Relaxed structures: P63mc MoN(11-20) on Fm-3m DyH2(111)

2 cells of MoN(11-20) on 9 of DyH2(111), with [1-101] along [10-1]; the film is strained by −2.8% and −4.4% in the plane and +3.8% along its normal. The learned potential PET-MAD placed the film on the substrate, for up to three pairs of terminations. DFT then relaxed up to 6 Å on each side of the interface, with the rest of the substrate held and the rest of the film rigid, and the same atoms of each slab alone.

The interface (36 Dy, 72 H, 80 Mo and 80 N atoms), relaxed in r2SCAN+rVV10:
268
Lattice="10.9635 0 0 -5.4817 9.4947 0 0 0 40.32" pbc="T T F"
H -0.006 2.114 7.409
H 3.648 2.114 7.409
H 7.303 2.114 7.409
H -1.833 5.279 7.409
H 1.821 5.279 7.409
H 5.476 5.279 7.409
H -3.661 8.443 7.409
H -0.006 8.443 7.409
H 3.648 8.443 7.409
Dy 1.82 3.161 8.341
Dy 5.475 3.161 8.341
Dy 9.129 3.161 8.341
Dy -0.007 6.326 8.341
Dy 3.647 6.326 8.341
Dy 7.302 6.326 8.341
Dy -1.834 9.491 8.341
Dy 1.82 9.491 8.341
Dy 5.475 9.491 8.341
H 1.816 1.052 9.021
H 5.47 1.052 9.021
H 9.125 1.052 9.021
H -0.012 4.217 9.021
H 3.643 4.217 9.021
H 7.297 4.217 9.021
H -1.839 7.382 9.021
H 1.816 7.382 9.021
H 5.47 7.382 9.021
H 1.819 3.164 10.529
H 5.473 3.164 10.529
H 9.128 3.164 10.529
H -0.009 6.329 10.529
H 3.646 6.329 10.529
H 7.301 6.329 10.529
H -1.836 9.493 10.529
H 1.819 9.493 10.529
H 5.473 9.493 10.529
Dy 1.821 1.052 11.309
Dy 5.475 1.052 11.309
Dy 9.129 1.052 11.309
Dy -0.007 4.216 11.309
Dy 3.648 4.216 11.309
Dy 7.302 4.216 11.309
Dy -1.834 7.381 11.309
Dy 1.821 7.381 11.309
Dy 5.475 7.381 11.309
H -0.008 2.109 12.056
H 3.646 2.109 12.056
H 7.301 2.109 12.056
H -1.835 5.274 12.056
H 1.819 5.274 12.056
H 5.474 5.274 12.056
H -3.663 8.439 12.056
H -0.008 8.439 12.056
H 3.647 8.439 12.056
H 9.121 1.045 13.517
H 1.856 1.068 13.544
H 0.015 4.227 13.542
H 7.296 4.211 13.523
H -1.812 7.391 13.539
H 5.468 7.372 13.521
H 5.473 1.072 13.588
H 3.664 4.204 13.588
H 1.801 7.365 13.579
Dy -0.007 2.099 14.187
Dy -1.85 5.262 14.204
Dy -3.664 8.434 14.186
Dy 7.324 2.116 14.315
Dy 1.841 5.253 14.308
Dy 5.497 5.276 14.318
Dy 3.637 8.43 14.26
Dy -0.007 8.465 14.297
Dy 3.658 2.114 14.368
H -5.479 9.491 14.838
H -1.8 3.179 14.914
H -3.631 6.349 14.937
H -0.018 6.322 14.971
H 7.301 0.033 15.063
H 1.82 3.146 15.147
H 3.691 6.289 15.075
H -1.842 9.489 15.144
H 5.504 3.175 15.156
H -0.101 1.962 16.36
H -1.793 5.29 16.425
H 1.94 5.812 16.421
H -3.824 8.398 16.36
H 0.413 8.346 16.451
H 3.429 8.305 16.523
H 1.67 0.939 16.619
H 3.679 2.094 16.573
H 7.365 2.111 16.617
H 0.216 4.284 16.616
H 5.537 5.3 16.634
H -1.686 7.497 16.584
Dy 5.287 9.383 16.974
Dy -1.593 3.201 17.087
Dy -3.513 6.489 17.107
Dy 0.051 6.363 17.266
Dy 5.717 3.271 17.539
Dy 3.753 6.312 17.527
Dy 7.351 0.085 17.553
Dy 1.569 2.813 17.623
Dy -2.197 9.426 17.57
H 5.163 1.131 17.931
H 3.555 3.872 17.889
H 9.279 1.244 18
H 5.69 7.413 17.961
H -2.431 4.979 18.522
H 1.777 7.325 18.469
N 2.702 1.529 19.307
N -0.208 3.126 19.309
N -2.866 7.764 19.255
N 3.932 8.627 19.421
N 6.605 3.899 19.6
N 4.054 5.5 19.613
N -0.131 6.21 19.551
Mo 6.065 8.246 19.623
N 6.814 0.694 19.655
Mo 10.175 1.132 19.683
Mo 3.42 3.555 19.708
Mo 4.779 1.143 19.762
Mo 8.626 3.474 19.793
Mo 0.475 8.179 19.802
Mo 1.91 5.827 19.865
Mo 7.382 5.836 19.895
Mo 1.243 2.286 20.833
Mo -2.837 9.43 20.837
Mo 3.998 7.093 20.902
Mo 6.713 2.294 21.041
Mo -0.092 4.663 21.045
Mo -1.514 7.052 20.985
N 0.546 0.261 21.083
Mo 2.683 9.447 21.081
N 8.814 1.976 21.164
N 4.611 2.684 21.212
N 2.017 4.212 21.153
Mo 5.348 4.69 21.15
N -2.132 5.028 21.162
N 6.035 6.734 21.173
N 1.915 7.485 21.154
N -0.774 9.043 21.177
N 2.565 1.5 22.44
N 6.761 0.733 22.521
Mo 10.145 1.088 22.491
N -0.06 3.058 22.48
N 6.738 3.87 22.537
N 3.968 5.534 22.526
Mo 1.897 5.838 22.528
Mo 7.436 5.879 22.526
N -0.178 6.263 22.474
N -2.834 7.901 22.474
N 3.994 8.568 22.525
Mo 4.642 1.099 22.594
Mo 3.304 3.491 22.7
Mo 8.817 3.486 22.721
Mo 0.565 8.237 22.713
Mo 6.066 8.247 22.719
Mo -0.146 4.654 23.907
Mo 5.314 4.651 23.937
Mo 2.588 9.391 23.945
Mo 1.322 2.334 24.027
Mo 6.791 2.325 23.998
Mo -1.446 7.079 23.975
Mo 4.075 7.088 24.03
Mo -2.889 9.418 23.961
N 0.493 0.408 24.062
N 8.895 1.826 24.056
N 4.704 2.6 24.077
N 1.927 4.405 24.064
N -2.251 5.14 24.068
N 6.16 6.587 24.057
N 1.97 7.322 24.059
N -0.81 9.12 24.082
Mo 3.317 3.488 25.341
Mo 8.793 3.484 25.349
Mo 0.576 8.236 25.341
Mo 6.053 8.232 25.349
N 6.778 0.747 25.507
N 2.578 1.489 25.497
N -0.076 3.12 25.501
N 6.687 3.864 25.509
N 4.037 5.494 25.507
N -0.163 6.237 25.497
N -2.817 7.867 25.501
N 3.946 8.612 25.509
Mo 4.684 1.112 25.658
Mo 10.171 1.115 25.663
Mo 1.943 5.859 25.658
Mo 7.43 5.863 25.663
Mo 8.177 0.004 26.991
N 0.613 0.174 26.992
N 8.755 2.061 26.992
Mo 1.173 2.228 26.988
Mo 6.617 2.268 26.992
N 4.559 2.795 26.992
N 2.061 4.173 26.99
Mo 0.002 4.72 26.991
Mo 5.436 4.752 26.991
N -2.128 4.921 26.992
N 6.014 6.808 26.992
Mo -1.568 6.975 26.988
Mo 3.876 7.015 26.992
N 1.818 7.542 26.992
N -0.68 8.92 26.99
Mo -2.739 9.467 26.991
Mo 4.68 1.113 28.345
Mo 10.161 1.113 28.34
Mo 1.939 5.861 28.345
Mo 7.42 5.861 28.34
N 6.779 0.744 28.47
N 2.575 1.487 28.469
N -0.072 3.124 28.466
N 6.689 3.853 28.467
N 4.038 5.491 28.47
N -0.166 6.234 28.469
N -2.812 7.871 28.466
N 3.948 8.601 28.467
Mo 3.31 3.488 28.643
Mo 8.793 3.489 28.643
Mo 0.569 8.235 28.643
Mo 6.052 8.237 28.643
Mo 6.813 2.331 29.928
Mo 1.313 2.354 29.927
Mo -0.195 4.646 29.928
Mo 5.3 4.623 29.925
Mo -1.427 7.102 29.927
Mo 4.072 7.078 29.928
Mo -2.936 9.393 29.928
Mo 2.559 9.37 29.925
N 0.456 0.408 29.981
N 8.899 1.822 29.981
N 4.697 2.561 29.984
N 1.919 4.418 29.983
N -2.285 5.155 29.981
N 6.158 6.569 29.981
N 1.956 7.309 29.984
N -0.822 9.166 29.983
N 6.725 0.756 31.379
N 2.631 1.47 31.379
N -0.092 3.064 31.38
Mo 3.308 3.489 31.351
Mo 8.79 3.488 31.351
N 6.704 3.911 31.38
N 3.984 5.503 31.379
N -0.11 6.217 31.379
N -2.833 7.811 31.38
Mo 0.567 8.236 31.351
Mo 6.049 8.235 31.351
N 3.963 8.658 31.38
Mo 4.681 1.118 31.706
Mo 10.162 1.115 31.707
Mo 1.94 5.866 31.706
Mo 7.421 5.862 31.707
Mo 1.288 2.293 32.678
Mo 6.731 2.341 32.68
Mo -0.126 4.643 32.68
Mo 5.33 4.696 32.679
Mo -1.453 7.04 32.678
Mo 3.99 7.089 32.68
Mo -2.867 9.39 32.68
Mo 2.589 9.444 32.679
N 0.654 0.31 32.894
N 8.699 1.92 32.897
N 4.709 2.784 32.896
N 1.905 4.196 32.898
N -2.087 5.058 32.894
N 5.958 6.668 32.897
N 1.968 7.531 32.896
N -0.836 8.943 32.898

The strained slab of P63mc MoN(11-20) alone (80 Mo and 80 N atoms), relaxed in r2SCAN+rVV10:
160
Lattice="10.9635 0 0 -5.4817 9.4947 0 0 0 26.88" pbc="T T F"
N 6.704 0.681 6.798
N 2.693 1.518 6.813
N -0.165 3.075 6.808
N 6.791 3.921 6.81
N 3.962 5.427 6.799
N -0.048 6.266 6.813
N -2.905 7.823 6.807
N 4.051 8.668 6.811
Mo 3.378 3.536 6.951
Mo 8.867 3.508 6.961
Mo 0.639 8.284 6.95
Mo 6.128 8.256 6.959
Mo 4.633 1.095 7.068
Mo 10.114 1.067 7.072
Mo 1.892 5.843 7.068
Mo 7.371 5.815 7.072
Mo 1.264 2.299 7.996
Mo 6.74 2.299 8.016
Mo -1.477 7.046 7.995
Mo 3.999 7.047 8.015
N 0.584 0.296 8.334
N 8.772 1.999 8.34
N 4.663 2.714 8.326
N 2.021 4.204 8.332
Mo -0.091 4.688 8.316
Mo 5.394 4.683 8.294
N -2.157 5.044 8.333
N 6.031 6.747 8.339
N 1.922 7.461 8.326
N -0.719 8.951 8.332
Mo -2.832 9.435 8.316
Mo 2.653 9.43 8.294
N 6.748 0.795 9.722
Mo 4.659 1.102 9.679
Mo 10.147 1.092 9.696
N 2.558 1.547 9.71
N -0.039 3.055 9.725
N 6.738 3.793 9.71
N 4.007 5.543 9.722
Mo 1.918 5.85 9.679
Mo 7.406 5.84 9.696
N -0.183 6.295 9.71
N -2.78 7.803 9.726
N 3.997 8.54 9.71
Mo 3.318 3.505 9.906
Mo 8.823 3.481 9.889
Mo 6.082 8.229 9.89
Mo 0.578 8.252 9.907
Mo 5.34 4.644 11.124
Mo -0.157 4.655 11.133
Mo -2.898 9.402 11.133
Mo 2.599 9.391 11.124
N 0.487 0.41 11.249
N 4.726 2.575 11.247
N -2.254 5.158 11.249
N 1.985 7.322 11.247
N 8.917 1.837 11.257
Mo 6.84 2.347 11.287
Mo 1.346 2.357 11.276
N 1.946 4.413 11.252
N 6.176 6.584 11.258
Mo -1.395 7.105 11.276
Mo 4.099 7.094 11.287
N -0.795 9.16 11.252
Mo 3.333 3.492 12.548
Mo 0.592 8.239 12.548
Mo 8.809 3.488 12.557
Mo 6.069 8.235 12.557
N 6.794 0.75 12.715
N 2.594 1.493 12.704
N -0.06 3.123 12.708
N 6.703 3.868 12.717
N 4.053 5.497 12.715
N -0.147 6.24 12.704
N -2.801 7.871 12.708
N 3.962 8.615 12.717
Mo 4.7 1.115 12.866
Mo 10.187 1.119 12.87
Mo 1.959 5.863 12.866
Mo 7.446 5.866 12.87
Mo 8.193 0.008 14.198
N 0.629 0.177 14.199
N 8.771 2.064 14.2
Mo 1.189 2.231 14.195
Mo 6.633 2.271 14.2
N 4.575 2.798 14.199
N 2.077 4.176 14.198
Mo 0.018 4.723 14.198
Mo 5.452 4.755 14.198
N -2.112 4.924 14.199
N 6.03 6.811 14.2
Mo -1.552 6.979 14.195
Mo 3.892 7.018 14.2
N 1.834 7.546 14.199
N -0.664 8.924 14.198
Mo -2.723 9.47 14.198
Mo 10.177 1.117 15.547
Mo 7.436 5.864 15.547
Mo 4.696 1.117 15.553
Mo 1.955 5.864 15.553
N 6.795 0.748 15.678
N 2.591 1.49 15.676
N -0.056 3.127 15.673
N 6.705 3.857 15.674
N 4.054 5.495 15.678
N -0.15 6.238 15.676
N -2.796 7.875 15.673
N 3.964 8.604 15.674
Mo 3.326 3.491 15.85
Mo 8.809 3.493 15.85
Mo 0.585 8.238 15.85
Mo 6.068 8.24 15.85
Mo 6.829 2.334 17.136
Mo 1.329 2.358 17.134
Mo -0.179 4.649 17.135
Mo 5.316 4.626 17.133
Mo -1.412 7.105 17.134
Mo 4.088 7.082 17.136
Mo -2.92 9.397 17.135
Mo 2.575 9.373 17.133
N 0.472 0.411 17.189
N 8.915 1.825 17.188
N 4.713 2.565 17.192
N 1.935 4.422 17.19
N -2.269 5.159 17.189
N 6.174 6.572 17.188
N 1.972 7.312 17.192
N -0.806 9.169 17.19
N 6.74 0.759 18.587
N 2.647 1.473 18.587
N -0.076 3.067 18.588
Mo 3.324 3.492 18.558
Mo 8.806 3.491 18.558
N 6.72 3.914 18.587
N 4 5.507 18.587
N -0.094 6.221 18.587
N -2.817 7.815 18.588
Mo 0.583 8.239 18.558
Mo 6.065 8.238 18.558
N 3.979 8.661 18.587
Mo 4.697 1.122 18.913
Mo 10.178 1.118 18.914
Mo 1.956 5.869 18.913
Mo 7.437 5.865 18.914
Mo 1.304 2.296 19.886
Mo 6.747 2.345 19.888
Mo -0.11 4.646 19.887
Mo 5.346 4.7 19.886
Mo -1.437 7.044 19.886
Mo 4.006 7.092 19.888
Mo -2.851 9.393 19.887
Mo 2.605 9.447 19.886
N 0.67 0.314 20.101
N 8.715 1.924 20.104
N 4.725 2.787 20.104
N 1.921 4.199 20.105
N -2.071 5.061 20.101
N 5.974 6.671 20.104
N 1.984 7.534 20.104
N -0.82 8.946 20.105

The interface (36 Dy, 72 H, 80 Mo and 80 N atoms), relaxed in r2SCAN+rVV10:
268
Lattice="10.9635 0 0 -5.4817 9.4947 0 0 0 40.32" pbc="T T F"
H -0.006 2.114 7.404
H 3.648 2.114 7.404
H 7.303 2.114 7.404
H -1.833 5.279 7.404
H 1.821 5.279 7.404
H 5.476 5.279 7.404
H -3.661 8.443 7.404
H -0.006 8.443 7.404
H 3.648 8.443 7.404
Dy 1.82 3.161 8.335
Dy 5.475 3.161 8.335
Dy 9.129 3.161 8.335
Dy -0.007 6.326 8.335
Dy 3.647 6.326 8.335
Dy 7.302 6.326 8.335
Dy -1.834 9.491 8.335
Dy 1.82 9.491 8.335
Dy 5.475 9.491 8.335
H 1.816 1.052 9.015
H 5.47 1.052 9.015
H 9.125 1.052 9.015
H -0.012 4.217 9.015
H 3.643 4.217 9.015
H 7.297 4.217 9.015
H -1.839 7.382 9.015
H 1.816 7.382 9.015
H 5.47 7.382 9.015
H 1.819 3.164 10.524
H 5.473 3.164 10.524
H 9.128 3.164 10.524
H -0.009 6.329 10.524
H 3.646 6.329 10.524
H 7.301 6.329 10.524
H -1.836 9.493 10.524
H 1.819 9.493 10.524
H 5.473 9.493 10.524
Dy 1.821 1.052 11.303
Dy 5.475 1.052 11.303
Dy 9.129 1.052 11.303
Dy -0.007 4.216 11.303
Dy 3.648 4.216 11.303
Dy 7.302 4.216 11.303
Dy -1.834 7.381 11.303
Dy 1.821 7.381 11.303
Dy 5.475 7.381 11.303
H -0.008 2.109 12.051
H 3.646 2.109 12.051
H 7.301 2.109 12.051
H -1.835 5.274 12.051
H 1.819 5.274 12.051
H 5.474 5.274 12.051
H -3.663 8.439 12.051
H -0.008 8.439 12.051
H 3.647 8.439 12.051
H 5.467 1.05 13.518
H 9.149 1.065 13.532
H 3.641 4.209 13.512
H 7.325 4.231 13.537
H 1.812 7.38 13.511
H 5.511 7.402 13.539
H 1.835 1.042 13.582
H -0.024 4.201 13.573
H -1.834 7.406 13.582
Dy 7.287 2.103 14.194
Dy 5.473 5.274 14.181
Dy 3.646 8.433 14.177
Dy 0.008 2.086 14.302
Dy 3.67 2.115 14.313
Dy -1.831 5.306 14.292
Dy 1.815 5.269 14.254
Dy 0.013 8.452 14.311
Dy -3.648 8.446 14.367
H 3.66 6.335 14.826
H 7.336 0.019 14.912
H 5.507 3.188 14.922
H 9.112 3.167 14.964
H -0.002 6.372 15.045
H 1.862 3.129 15.064
H 7.297 6.323 15.147
H 5.478 9.475 15.134
H 3.676 0.018 15.157
H 3.548 8.317 16.345
H 7.34 2.152 16.413
H 0.111 2.685 16.394
H -1.358 5.16 16.438
H 5.32 5.258 16.358
H 9.365 1.136 16.541
H 1.6 5.153 16.533
H 3.706 2.145 16.629
H 5.324 7.286 16.62
H -3.632 8.446 16.575
H 0.055 8.464 16.61
H 7.463 4.351 16.675
Dy 3.462 6.243 16.959
Dy 7.54 0.066 17.083
Dy 5.616 3.346 17.093
Dy -1.767 3.193 17.262
Dy 3.883 0.122 17.548
Dy 1.913 3.142 17.504
Dy 6.929 6.277 17.597
Dy 0.053 6.447 17.563
Dy 5.221 9.163 17.603
H 1.711 0.728 17.886
H -2.127 7.468 17.922
H 1.982 7.601 17.949
H 3.849 4.285 17.991
H 6.696 1.844 18.517
H -0.08 4.207 18.46
N 8.912 0.05 19.284
N 6.208 4.679 19.251
N 6.352 7.86 19.326
N 2.074 5.543 19.444
N 8.985 3.054 19.541
N 4.759 0.824 19.599
N 2.218 2.342 19.609
Mo 2.867 7.542 19.628
Mo 1.566 0.398 19.709
Mo 4.187 5.135 19.652
N -0.507 6.97 19.672
Mo -2.52 7.511 19.738
Mo 6.807 0.362 19.811
Mo 0.076 2.688 19.834
Mo -1.382 5.029 19.824
Mo 5.509 2.728 19.872
Mo 2.152 3.974 20.826
Mo 4.88 8.668 20.751
Mo 7.6 3.942 20.891
Mo -0.612 8.659 20.927
Mo 6.235 6.288 20.958
N 0.153 1.103 21.147
Mo 8.987 1.528 21.068
N 0.08 4.303 21.133
N 4.124 6.689 21.088
N 1.5 8.289 21.128
Mo 3.488 1.555 21.168
N 6.941 1.955 21.155
N 4.183 3.595 21.176
N -2.647 5.928 21.168
Mo 0.789 6.303 21.168
N -2.705 9.011 21.205
N 6.167 7.918 22.442
N 4.902 0.651 22.516
N 2.099 2.456 22.523
N 8.894 3.181 22.48
N 6.328 4.673 22.482
N 2.167 5.378 22.524
N -0.604 7.191 22.521
N 3.615 9.372 22.472
Mo 7.001 0.372 22.621
Mo 0.019 2.705 22.606
Mo 5.533 2.711 22.62
Mo -1.24 5.147 22.605
Mo 4.25 5.142 22.637
Mo 2.78 7.431 22.605
Mo 1.477 0.389 22.654
Mo -2.711 7.469 22.663
Mo 8.99 1.537 23.814
Mo 3.51 1.553 23.834
Mo 0.775 6.289 23.839
Mo 6.251 6.299 23.818
N 0.101 1.203 24.068
N 6.897 1.901 24.061
N 4.239 3.547 24.055
Mo 2.142 3.916 24.138
Mo 7.618 3.914 24.13
N 0.039 4.291 24.051
N -2.621 5.913 24.068
N 4.175 6.679 24.065
N 1.499 8.286 24.057
Mo -0.608 8.661 24.126
Mo 4.905 8.678 24.138
N -2.691 9.058 24.083
N 8.958 0.115 25.502
Mo 1.376 0.282 25.498
Mo 6.82 0.322 25.502
N 4.762 0.849 25.502
N 2.264 2.228 25.501
Mo 0.205 2.774 25.501
Mo 5.639 2.806 25.501
N 9.039 2.975 25.502
N 6.217 4.862 25.502
Mo -1.364 5.03 25.498
Mo 4.079 5.069 25.502
N 2.021 5.597 25.502
N -0.476 6.975 25.501
Mo -2.536 7.521 25.501
Mo 2.898 7.553 25.501
N 6.298 7.723 25.502
Mo 2.144 3.913 26.835
Mo 7.631 3.917 26.826
Mo -0.596 8.66 26.835
Mo 4.891 8.664 26.826
N 0.129 1.175 26.993
N 6.892 1.918 26.982
N 4.239 3.548 26.986
N 0.038 4.293 26.995
N -2.612 5.922 26.993
N 4.152 6.665 26.982
N 1.498 8.296 26.986
N -2.703 9.04 26.995
Mo 3.522 1.544 27.148
Mo 8.999 1.54 27.143
Mo 0.781 6.291 27.148
Mo 6.258 6.288 27.143
N 8.893 3.21 28.45
N 6.356 4.622 28.45
N 6.152 7.957 28.45
N 3.615 9.369 28.45
Mo 1.522 0.414 28.505
Mo 7.024 0.386 28.495
N 4.907 0.622 28.455
N 2.12 2.464 28.454
Mo 0.004 2.702 28.495
Mo 5.503 2.673 28.491
Mo 4.284 5.133 28.495
Mo -1.219 5.162 28.505
N 2.167 5.369 28.455
N -0.621 7.212 28.454
Mo -2.737 7.449 28.495
Mo 2.762 7.42 28.491
Mo 3.511 1.543 29.812
Mo 8.994 1.543 29.808
Mo 0.771 6.291 29.812
Mo 6.253 6.29 29.808
N 0.133 1.176 29.986
N 6.886 1.917 29.982
N 4.245 3.554 29.983
Mo 2.145 3.917 29.988
Mo 7.625 3.916 29.984
N 0.043 4.277 29.986
N -2.608 5.923 29.986
N 4.145 6.664 29.982
N 1.504 8.301 29.983
Mo -0.596 8.665 29.988
Mo 4.884 8.663 29.984
N -2.698 9.025 29.986
N 8.992 0.017 31.367
N 4.836 0.783 31.369
N 2.188 2.305 31.37
N 8.997 3.067 31.368
N 6.251 4.764 31.367
N 2.095 5.53 31.369
N -0.553 7.052 31.37
N 6.256 7.814 31.368
Mo 1.445 0.344 31.522
Mo 6.924 0.357 31.529
Mo 0.107 2.735 31.538
Mo 5.58 2.746 31.532
Mo -1.296 5.091 31.522
Mo 4.184 5.104 31.529
Mo -2.634 7.483 31.538
Mo 2.839 7.494 31.532
Mo 2.136 3.923 32.646
Mo 7.627 3.923 32.642
Mo -0.605 8.671 32.646
Mo 4.886 8.67 32.642
Mo 8.989 1.546 32.718
Mo 3.515 1.551 32.716
Mo 0.774 6.298 32.716
Mo 6.248 6.294 32.718
N 0.018 1.107 32.913
N 7.005 1.982 32.908
N 4.129 3.485 32.91
N 0.151 4.356 32.909
N -2.723 5.855 32.913
N 4.264 6.729 32.908
N 1.388 8.232 32.91
N -2.59 9.103 32.909

The strained slab of P63mc MoN(11-20) alone (80 Mo and 80 N atoms), relaxed in r2SCAN+rVV10:
160
Lattice="10.9635 0 0 -5.4817 9.4947 0 0 0 26.88" pbc="T T F"
N 4.956 0.84 6.784
N 2.136 2.32 6.782
N 9.09 3.173 6.769
N 6.224 4.735 6.77
N 2.215 5.587 6.784
N -0.605 7.067 6.782
N 6.35 7.92 6.769
N 3.483 9.482 6.77
Mo 1.524 0.43 7.005
Mo 7.026 0.409 7.01
Mo 0.062 2.748 7.01
Mo 5.572 2.733 7.004
Mo -1.216 5.178 7.005
Mo 4.285 5.157 7.01
Mo -2.679 7.495 7.01
Mo 2.831 7.48 7.004
Mo 2.176 3.953 7.964
Mo 7.657 3.952 7.959
Mo -0.564 8.7 7.964
Mo 4.916 8.699 7.959
N 0.146 1.148 8.311
Mo 3.546 1.578 8.295
Mo 9.029 1.579 8.293
N 6.949 2.009 8.311
N 4.215 3.595 8.3
N 0.136 4.309 8.3
N -2.595 5.896 8.311
Mo 0.806 6.325 8.295
Mo 6.288 6.326 8.293
N 4.208 6.757 8.311
N 1.475 8.342 8.3
N -2.604 9.056 8.3
N 4.938 0.66 9.681
N 2.155 2.497 9.681
N 8.931 3.241 9.682
N 6.385 4.664 9.683
N 2.197 5.407 9.681
N -0.586 7.244 9.681
N 6.19 7.988 9.682
N 3.644 9.412 9.683
Mo 1.547 0.43 9.756
Mo 7.03 0.421 9.756
Mo 0.062 2.738 9.757
Mo 5.545 2.728 9.755
Mo -1.194 5.178 9.756
Mo 4.29 5.168 9.756
Mo -2.679 7.485 9.757
Mo 2.804 7.476 9.755
Mo 3.547 1.579 11.015
Mo 9.028 1.579 11.014
Mo 0.806 6.326 11.015
Mo 6.287 6.326 11.014
N 0.175 1.214 11.218
N 6.916 1.945 11.218
N 4.283 3.588 11.221
N 0.068 4.319 11.221
N -2.566 5.962 11.218
N 4.175 6.692 11.218
N 1.542 8.335 11.221
N -2.673 9.067 11.221
Mo 2.176 3.951 11.318
Mo 7.658 3.952 11.33
Mo -0.565 8.699 11.318
Mo 4.917 8.7 11.33
N 8.992 0.149 12.689
Mo 1.41 0.316 12.685
Mo 6.854 0.356 12.689
N 4.795 0.883 12.688
N 2.298 2.261 12.687
Mo 0.239 2.808 12.687
Mo 5.673 2.84 12.687
N 9.072 3.009 12.688
N 6.251 4.896 12.689
Mo -1.331 5.064 12.685
Mo 4.113 5.103 12.689
N 2.055 5.631 12.688
N -0.443 7.009 12.687
Mo -2.502 7.555 12.687
Mo 2.932 7.588 12.687
N 6.332 7.757 12.688
Mo 2.178 3.947 14.021
Mo 7.665 3.951 14.012
Mo -0.563 8.694 14.021
Mo 4.924 8.698 14.012
N 0.163 1.209 14.179
N 6.926 1.952 14.168
N 4.272 3.582 14.172
N 0.072 4.327 14.181
N -2.578 5.956 14.179
N 4.185 6.699 14.168
N 1.532 8.33 14.172
N -2.669 9.074 14.181
Mo 3.555 1.578 14.334
Mo 9.033 1.574 14.33
Mo 0.815 6.325 14.334
Mo 6.292 6.322 14.33
N 4.941 0.656 15.642
N 2.154 2.498 15.641
N 8.926 3.244 15.636
N 6.39 4.655 15.636
N 2.2 5.403 15.642
N -0.587 7.246 15.641
N 6.185 7.991 15.636
N 3.649 9.403 15.636
Mo 1.556 0.448 15.691
Mo 7.058 0.42 15.681
Mo 0.038 2.736 15.681
Mo 5.537 2.707 15.678
Mo -1.185 5.196 15.691
Mo 4.317 5.167 15.681
Mo -2.703 7.483 15.681
Mo 2.796 7.454 15.678
Mo 3.545 1.577 16.998
Mo 9.028 1.577 16.995
Mo 0.804 6.325 16.998
Mo 6.287 6.324 16.995
N 0.167 1.21 17.173
N 6.92 1.951 17.169
N 4.279 3.588 17.17
Mo 2.179 3.951 17.175
Mo 7.659 3.95 17.17
N 0.077 4.311 17.172
N -2.574 5.957 17.173
N 4.179 6.698 17.169
N 1.538 8.335 17.17
Mo -0.562 8.698 17.175
Mo 4.918 8.697 17.17
N -2.664 9.059 17.172
N 9.026 0.051 18.554
N 4.87 0.817 18.555
N 2.222 2.339 18.556
N 9.031 3.101 18.554
N 6.285 4.798 18.554
N 2.129 5.564 18.555
N -0.519 7.086 18.556
N 6.29 7.848 18.554
Mo 1.479 0.378 18.708
Mo 6.958 0.391 18.716
Mo 0.141 2.769 18.724
Mo 5.614 2.78 18.718
Mo -1.262 5.125 18.708
Mo 4.217 5.138 18.716
Mo -2.6 7.517 18.724
Mo 2.873 7.528 18.718
Mo 2.17 3.957 19.832
Mo 7.66 3.957 19.828
Mo -0.571 8.705 19.832
Mo 4.92 8.704 19.828
Mo 3.548 1.585 19.902
Mo 9.022 1.581 19.905
Mo 0.808 6.332 19.902
Mo 6.281 6.328 19.905
N 0.052 1.141 20.099
N 7.039 2.016 20.094
N 4.162 3.519 20.096
N 0.185 4.39 20.096
N -2.689 5.889 20.099
N 4.298 6.763 20.094
N 1.422 8.266 20.096
N -2.556 9.137 20.096
